Relaxed crystal structures

Sr3Ga4O9 (P-1), relaxed in HSE06:
{"group": "P-1", "cell": {"a": 6.771, "b": 8.053, "c": 9.739, "alpha": 84.9, "beta": 72.29, "gamma": 74.62}, "sites": [["Sr", "2i", 0.059, 0.0501, 0.1906], ["Sr", "2i", 0.1862, 0.5668, 0.178], ["Sr", "2i", 0.3118, 0.2113, 0.4586], ["Ga", "2i", 0.2535, 0.7448, 0.4445], ["Ga", "2i", 0.3338, 0.5516, 0.7364], ["Ga", "2i", 0.39, 0.1714, 0.8009], ["Ga", "2i", 0.439, 0.8057, 0.9198], ["O", "2i", 0.0223, 0.8133, 0.3779], ["O", "2i", 0.2036, 0.3738, 0.7696], ["O", "2i", 0.2125, 0.7375, 0.6402], ["O", "2i", 0.2442, 0.0133, 0.897], ["O", "2i", 0.2927, 0.24, 0.2028], ["O", "2i", 0.3054, 0.6344, 0.9138], ["O", "2i", 0.3796, 0.52, 0.3699], ["O", "2i", 0.41, 0.8035, 0.1146], ["O", "2i", 0.4406, 0.8918, 0.3863]]}

SrGa2Ge2O8 (P21/c), relaxed in HSE06:
{"group": "P2_1/c", "cell": {"a": 8.61, "b": 9.709, "c": 9.279, "beta": 90.5}, "sites": [["Sr", "4e", 0.2502, 0.0858, 0.1143], ["Ga", "4e", 0.0684, 0.694, 0.054], ["Ga", "4e", 0.4328, 0.077, 0.7328], ["Ge", "4e", 0.0618, 0.0805, 0.7409], ["Ge", "4e", 0.4415, 0.6992, 0.0584], ["O", "4e", 0.0163, 0.0775, 0.3107], ["O", "4e", 0.0653, 0.6274, 0.6207], ["O", "4e", 0.0682, 0.1987, 0.5999], ["O", "4e", 0.2446, 0.0751, 0.8258], ["O", "4e", 0.2615, 0.6378, 0.0049], ["O", "4e", 0.4263, 0.1999, 0.5841], ["O", "4e", 0.4344, 0.6302, 0.6198], ["O", "4e", 0.4806, 0.0903, 0.3079]]}

BaGa2Sb2O7 (R32), relaxed in HSE06:
{"group": "R32", "cell": {"a": 5.523, "c": 24.842}, "sites": [["Ba", "3a", 0, 0, 0], ["Ga", "6c", 0, 0, 0.4279], ["Sb", "6c", 0, 0, 0.2232], ["O", "3b", 0, 0, 0.5], ["O", "18f", 0.0086, 0.6058, 0.932]]}
